Relaxed crystal structures

Ac2TiGe2O9 (I222), relaxed in r2SCAN:
{"group": "I222", "cell": {"a": 9.143, "b": 9.027, "c": 9.135}, "sites": [["Ac", "8k", 0.1899, 0.1873, 0.1906], ["Ti", "4f", 0.3458, 0, 0.5], ["Ge", "4h", 0.5, 0.3443, 0], ["Ge", "4j", 0, 0.5, 0.3492], ["O", "4e", 0.3573, 0, 0], ["O", "4g", 0, 0.35, 0], ["O", "4i", 0, 0, 0.3574], ["O", "8k", 0.344, 0.9757, 0.285], ["O", "8k", 0.292, 0.3376, 0.9757], ["O", "8k", 0.9756, 0.2884, 0.3408]]}

Ba2Ge2TeO9 (I222), relaxed in r2SCAN:
{"group": "I222", "cell": {"a": 9.476, "b": 9.074, "c": 9.294}, "sites": [["Ba", "8k", 0.1783, 0.1683, 0.1833], ["Te", "4f", 0.3408, 0, 0.5], ["Ge", "4h", 0.5, 0.3414, 0], ["Ge", "4j", 0, 0.5, 0.3551], ["O", "4e", 0.3613, 0, 0], ["O", "4g", 0, 0.3567, 0], ["O", "4i", 0, 0, 0.3667], ["O", "8k", 0.3507, 0.9768, 0.2938], ["O", "8k", 0.2851, 0.3405, 0.9784], ["O", "8k", 0.9818, 0.2904, 0.3476]]}

CsGe3NbO9 (R32), relaxed in r2SCAN:
{"group": "R32", "cell": {"a": 10.562, "c": 8.327}, "sites": [["Nb", "3a", 0, 0, 0], ["Cs", "3b", 0, 0, 0.5], ["Ge", "9e", 0.4133, 0, 0.5], ["O", "9d", 0.3694, 0, 0], ["O", "18f", 0.5791, 0.1579, 0.4718]]}

Sr2Ge2TeO9 (I222), relaxed in r2SCAN:
{"group": "I222", "cell": {"a": 9.235, "b": 8.938, "c": 9.128}, "sites": [["Sr", "8k", 0.188, 0.1797, 0.1929], ["Te", "4f", 0.338, 0, 0.5], ["Ge", "4h", 0.5, 0.3404, 0], ["Ge", "4j", 0, 0.5, 0.3543], ["O", "4e", 0.3565, 0, 0], ["O", "4g", 0, 0.3545, 0], ["O", "4i", 0, 0, 0.3632], ["O", "8k", 0.3428, 0.9768, 0.2915], ["O", "8k", 0.285, 0.3331, 0.9787], ["O", "8k", 0.9817, 0.29, 0.3418]]}

Sr2Ge2TeO9 (I222), relaxed in PBEsol:
{"group": "I222", "cell": {"a": 9.223, "b": 8.936, "c": 9.133}, "sites": [["Sr", "8k", 0.1892, 0.1811, 0.1942], ["Te", "4f", 0.3374, 0, 0.5], ["Ge", "4h", 0.5, 0.3403, 0], ["Ge", "4j", 0, 0.5, 0.3543], ["O", "4e", 0.3552, 0, 0], ["O", "4g", 0, 0.3532, 0], ["O", "4i", 0, 0, 0.3623], ["O", "8k", 0.3403, 0.9755, 0.2904], ["O", "8k", 0.2845, 0.3302, 0.9778], ["O", "8k", 0.9808, 0.2894, 0.3397]]}
